Relaxed point defects in Ag2GeTe2Se (Cmc21)

Each is one defect in a periodic cell, named by the atoms that it adds and removes. Nearby atoms may have rearranged, and its site needn't be the most stable one. Unless it was free, the lattice is the bulk crystal's, which may come from another functional.

Li in place of one Ge atom (Ag16Ge7LiSe8Te16, charge -3), relaxed in r2SCAN+rVV10:
48
Lattice="0 -7.4781 7.0229 0 -7.4781 -7.0229 13.1631 0 0" pbc="T T T"
Se 6.555 -6.403 -4.588
Se 0.006 -10.01 -4.471
Te 8.705 -9.801 -4.352
Te 1.975 -5.845 -4.352
Te 4.438 -9.804 -4.344
Te 11.172 -5.886 -4.229
Ag 8.658 -5.149 -3.664
Ge 6.57 -8.624 -3.612
Ag 11.116 -8.509 -3.619
Ag 2.071 -8.437 -3.634
Ag 4.458 -5.189 -3.578
Li 0.003 -4.458 -3.339
Se 6.628 -1.188 -1.052
Se 13.146 -12.313 -0.969
Se 6.56 -8.654 -1.048
Te 2.112 -8.892 -0.899
Te 11.025 -8.868 -0.868
Te 8.744 -5.271 -0.917
Se 0.014 -4.912 -0.858
Te 2.092 -1.512 -0.864
Te 4.447 -12.696 -0.794
Te 8.71 -12.689 -0.789
Te 4.425 -5.223 -0.821
Te 11.103 -1.455 -0.801
Ge 6.578 -13.907 -0.101
Ge 6.586 -6.375 -0.121
Ag 4.571 -2.561 -0.073
Ag 8.687 -2.645 -0.072
Ag 1.998 -13.879 0.035
Ag 4.512 -10.031 0.02
Ag 8.628 -10.022 -0.007
Ge 13.144 -10.017 0.008
Ge 0.01 -2.758 0.039
Ag 11.15 -13.816 0.135
Ag 1.996 -6.343 0.131
Ag 11.191 -6.297 0.124
Se 13.144 -9.865 2.357
Se 6.582 -6.378 2.395
Te 8.665 -9.886 2.74
Te 4.43 -9.96 2.78
Te 10.999 -5.991 2.841
Te 2.149 -5.944 2.841
Ag 2.046 -8.642 3.394
Ge 6.534 -8.635 3.399
Ag 11.094 -8.689 3.457
Ag 4.707 -4.908 3.53
Ag 8.487 -4.913 3.529
Ge 13.141 -4.761 3.558

Li in place of one Ge atom (Ag16Ge7LiSe8Te16, charge -1), loosely relaxed in r2SCAN+rVV10:
48
Lattice="0 -7.4781 7.0229 0 -7.4781 -7.0229 13.1631 0 0" pbc="T T T"
Se 6.617 -6.446 -4.612
Se 13.13 -10.08 -4.463
Te 4.454 -9.847 -4.359
Te 8.7 -9.817 -4.352
Te 1.441 -6.064 -4.338
Te 11.733 -6.027 -4.307
Ag 2.063 -8.615 -3.661
Ge 6.566 -8.658 -3.598
Ag 11.083 -8.567 -3.638
Ag 5.034 -4.786 -3.375
Ag 8.157 -4.732 -3.381
Li 0.068 -4.09 -3.123
Se 6.572 -8.686 -1.058
Se 6.581 -1.16 -1.084
Se 0.024 -12.292 -1.03
Te 2.142 -8.872 -0.921
Te 11.01 -8.853 -0.892
Te 2.074 -1.559 -0.866
Te 8.75 -12.732 -0.754
Te 4.399 -5.234 -0.787
Te 8.733 -5.249 -0.8
Se 13.128 -4.941 -0.828
Te 11.078 -1.494 -0.769
Te 4.393 -12.712 -0.714
Ge 6.57 -13.873 -0.108
Ag 8.649 -10.068 -0.097
Ag 4.506 -10.041 -0.072
Ge 13.155 -9.991 -0.083
Ge 6.562 -6.432 -0.121
Ag 4.569 -2.562 -0.084
Ag 8.598 -2.577 -0.067
Ag 1.967 -13.921 0.046
Ag 11.22 -13.809 0.064
Ag 1.944 -6.353 0.114
Ge 13.153 -2.791 0.066
Ag 11.18 -6.334 0.166
Se 0.022 -9.801 2.26
Se 6.583 -6.379 2.444
Te 8.756 -9.767 2.639
Te 4.438 -9.799 2.675
Te 2.173 -5.947 2.801
Te 10.994 -6.036 2.868
Ag 2.015 -8.601 3.439
Ge 6.592 -8.612 3.396
Ag 11.21 -8.701 3.534
Ge 13.15 -4.826 3.52
Ag 4.684 -4.935 3.602
Ag 8.513 -4.915 3.563

Li in place of one Ge atom (Ag16Ge7LiSe8Te16, charge +1), relaxed in r2SCAN+rVV10:
48
Lattice="0 -7.4781 7.0229 0 -7.4781 -7.0229 13.1631 0 0" pbc="T T T"
Se 6.529 -6.431 -4.567
Te 1.466 -6.289 -4.6
Te 11.88 -6.263 -4.565
Se 13.147 -10.111 -4.462
Te 4.513 -9.899 -4.322
Te 8.694 -9.816 -4.324
Ag 2.141 -8.72 -3.621
Ag 11.063 -8.646 -3.582
Ge 6.583 -8.626 -3.544
Ag 4.946 -4.774 -3.326
Ag 8.108 -4.775 -3.346
Li 0.143 -4.227 -3.286
Se 0.006 -12.227 -1.045
Se 6.589 -8.634 -1.016
Te 2.158 -8.815 -0.9
Te 10.988 -8.792 -0.865
Se 13.092 -4.881 -0.917
Te 8.748 -5.206 -0.757
Te 2.113 -1.591 -0.788
Te 4.453 -12.595 -0.675
Te 8.719 -12.631 -0.726
Te 4.35 -5.24 -0.746
Te 11.039 -1.521 -0.736
Ag 2.035 -13.863 -0.321
Ag 11.155 -13.799 -0.224
Ge 6.58 -13.868 -0.075
Ge 13.155 -9.924 -0.09
Ge 6.56 -6.385 -0.091
Ag 8.656 -9.981 0
Ag 4.515 -9.935 0.01
Ag 4.612 -2.582 -0.031
Ag 8.542 -2.54 -0.043
Ag 1.819 -6.306 0.122
Ge 13.145 -2.771 0.083
Ag 11.224 -6.289 0.188
Se 0.03 -9.827 2.25
Se 6.59 -6.391 2.448
Te 4.398 -9.775 2.736
Te 8.777 -9.794 2.729
Te 2.173 -5.992 2.809
Te 10.992 -6.059 2.882
Ge 6.592 -8.622 3.391
Ge 13.158 -4.847 3.5
Ag 11.268 -8.691 3.613
Ag 1.937 -8.601 3.57
Ag 4.69 -4.985 3.635
Ag 8.504 -4.924 3.569
Se 6.557 -8.599 5.932

Li in place of one Ge atom (Ag16Ge7LiSe8Te16, charge -2, atomic moments summing to 0.7 μB), relaxed in r2SCAN+rVV10:
48
Lattice="0 -7.4781 7.0229 0 -7.4781 -7.0229 13.1631 0 0" pbc="T T T"
Se 13.12 -9.999 -4.487
Se 6.569 -6.382 -4.536
Te 1.898 -5.933 -4.455
Te 4.448 -9.848 -4.329
Te 8.681 -9.845 -4.299
Te 11.271 -5.881 -4.275
Ag 2.081 -8.494 -3.668
Ge 6.556 -8.623 -3.589
Ag 11.034 -8.48 -3.644
Ag 8.721 -5.163 -3.573
Ag 4.384 -5.234 -3.549
Li 0.075 -4.347 -3.319
Se 0.021 -12.277 -1.01
Se 6.554 -8.67 -1.042
Se 6.604 -1.184 -1.034
Te 2.118 -8.856 -0.926
Te 11.01 -8.853 -0.891
Se 13.123 -4.919 -0.881
Te 2.066 -1.569 -0.947
Te 4.42 -5.207 -0.793
Te 8.718 -5.228 -0.825
Te 11.088 -1.458 -0.802
Te 4.452 -12.679 -0.737
Te 8.736 -12.704 -0.718
Ag 2.012 -13.941 -0.088
Ge 6.583 -13.908 -0.054
Ge 6.565 -6.401 -0.112
Ag 4.536 -2.531 -0.056
Ag 4.482 -10.002 0.026
Ag 8.632 -10.021 -0.01
Ge 13.148 -9.984 -0.041
Ge 13.152 -2.766 0.029
Ag 8.659 -2.578 -0.019
Ag 11.232 -13.814 0.085
Ag 1.959 -6.312 0.1
Ag 11.162 -6.305 0.146
Se 0.011 -9.824 2.307
Se 6.59 -6.433 2.424
Te 8.704 -9.911 2.737
Te 4.439 -9.956 2.782
Te 2.169 -5.875 2.8
Te 11 -6.002 2.858
Ag 2.08 -8.563 3.306
Ge 6.563 -8.683 3.421
Ag 11.124 -8.702 3.461
Ge 13.139 -4.753 3.526
Ag 8.483 -4.966 3.593
Ag 4.754 -4.947 3.583

Li in place of one Ge atom (Ag16Ge7LiSe8Te16, atomic moments summing to 0.7 μB), relaxed in r2SCAN+rVV10:
48
Lattice="0 -7.4781 7.0229 0 -7.4781 -7.0229 13.1631 0 0" pbc="T T T"
Se 6.525 -6.432 -4.573
Se 13.139 -10.102 -4.473
Te 1.477 -6.206 -4.487
Te 11.853 -6.167 -4.445
Te 4.5 -9.892 -4.337
Te 8.695 -9.804 -4.346
Ag 2.123 -8.707 -3.657
Ge 6.575 -8.636 -3.562
Ag 11.069 -8.621 -3.61
Ag 8.107 -4.768 -3.366
Ag 4.932 -4.768 -3.346
Li 0.17 -4.179 -3.211
Se 0.024 -12.254 -1.037
Se 6.574 -8.654 -1.03
Te 2.143 -8.825 -0.925
Te 10.998 -8.826 -0.886
Se 13.084 -4.927 -0.884
Te 4.375 -5.233 -0.754
Te 8.739 -5.232 -0.786
Te 2.088 -1.597 -0.84
Te 11.059 -1.507 -0.755
Te 8.732 -12.653 -0.713
Te 4.438 -12.623 -0.673
Ag 2.027 -13.897 -0.19
Ge 6.581 -13.866 -0.077
Ag 11.183 -13.799 -0.114
Ge 13.159 -9.949 -0.1
Ge 6.562 -6.402 -0.104
Ag 4.594 -2.563 -0.05
Ag 8.572 -2.563 -0.061
Ag 4.491 -9.951 -0.006
Ag 8.646 -9.989 -0.023
Ag 1.872 -6.312 0.111
Ge 13.142 -2.792 0.063
Ag 11.186 -6.326 0.195
Se 0.022 -9.85 2.242
Se 6.6 -6.38 2.448
Te 4.408 -9.759 2.722
Te 8.765 -9.787 2.707
Te 2.183 -5.965 2.799
Te 10.993 -6.054 2.889
Ge 6.596 -8.612 3.396
Ag 1.932 -8.593 3.494
Ge 13.161 -4.841 3.505
Ag 11.255 -8.706 3.567
Ag 4.69 -4.978 3.639
Ag 8.524 -4.907 3.581
Se 6.572 -8.609 5.939
